Relaxed surfaces of TiWC2 (P63/mmc)

Miller indices refer to the conventional cell with roughly a = 3.0 Å, c = 10.3 Å. A slab's termination, or an adsorbate's site, needn't be the most stable one. Unless it was free, the lattice is the bulk crystal's, which may come from another functional.

A (0001) slab (8 C, 4 Ti and 4 W atoms), relaxed in RPBE:
16
Lattice="3.0379 0 0 0 5.2619 0 0 0 25.091" pbc="T T F"
Ti 0 5.187 7.702
C 1.519 0.893 8.617
C 0 3.512 8.659
W 0 1.809 9.908
W 1.519 4.36 10.014
C 1.519 0.895 11.246
C 0 3.495 11.286
Ti 1.519 2.618 12.532
Ti 0 0.013 12.559
C 0 1.736 13.845
C 1.519 4.398 13.805
W 0 3.533 15.077
W 1.519 0.822 15.183
C 1.519 4.381 16.432
C 0 1.738 16.474
Ti 1.519 2.706 17.389

A (0001) slab with N added as an adsorbate (16 C, 1 N, 8 Ti and 8 W atoms), relaxed in RPBE with the first 22 atoms held:
33
Lattice="3.0379 5.2619 0 -3.0379 5.2619 0 0 0 25.091" pbc="T T F"
Ti 0 5.187 6.452
Ti 0 10.449 6.452
C 0 3.512 7.409
C -1.519 6.155 7.367
C 1.519 6.155 7.367
C 0 8.774 7.409
W 0 1.809 8.658
W 0 7.071 8.658
W -1.519 4.36 8.764
W 1.519 4.36 8.764
C 0 3.495 10.036
C -1.519 6.157 9.996
C 1.519 6.157 9.996
C 0 8.757 10.036
Ti 0 0.013 11.309
Ti 0 5.275 11.309
Ti -1.519 7.88 11.282
Ti 1.519 7.88 11.282
C 0 1.736 12.595
C -1.519 4.398 12.555
C 1.519 4.398 12.555
C 0 6.998 12.595
W 0 3.534 13.835
W 0 8.794 13.806
W -1.512 6.077 13.929
W 1.512 6.077 13.929
C -1.51 4.41 15.171
C 1.51 4.41 15.171
C 0 7.005 15.207
C 0 1.595 15.339
Ti -1.554 2.735 16.156
Ti 1.554 2.735 16.156
N 0 1.755 16.768

A (0001) slab with N added as an adsorbate (16 C, 1 N, 8 Ti and 8 W atoms), relaxed in RPBE with the first 22 atoms held:
33
Lattice="3.0379 5.2619 0 -3.0379 5.2619 0 0 0 25.091" pbc="T T F"
Ti 0 5.187 6.452
Ti 0 10.449 6.452
C 0 3.512 7.409
C -1.519 6.155 7.367
C 1.519 6.155 7.367
C 0 8.774 7.409
W 0 1.809 8.658
W 0 7.071 8.658
W -1.519 4.36 8.764
W 1.519 4.36 8.764
C 0 3.495 10.036
C -1.519 6.157 9.996
C 1.519 6.157 9.996
C 0 8.757 10.036
Ti 0 0.013 11.309
Ti 0 5.275 11.309
Ti -1.519 7.88 11.282
Ti 1.519 7.88 11.282
C 0 1.736 12.595
C -1.519 4.398 12.555
C 1.519 4.398 12.555
C 0 6.998 12.595
W 0 3.517 13.825
W 0 8.779 13.825
W -1.519 6.113 13.908
W 1.519 6.105 13.913
C 0.036 1.737 15.213
C 1.519 4.384 15.157
C -0.036 6.999 15.213
C -1.519 4.546 15.355
Ti 1.519 2.749 16.157
Ti 1.519 7.829 16.185
N -1.519 4.39 16.667
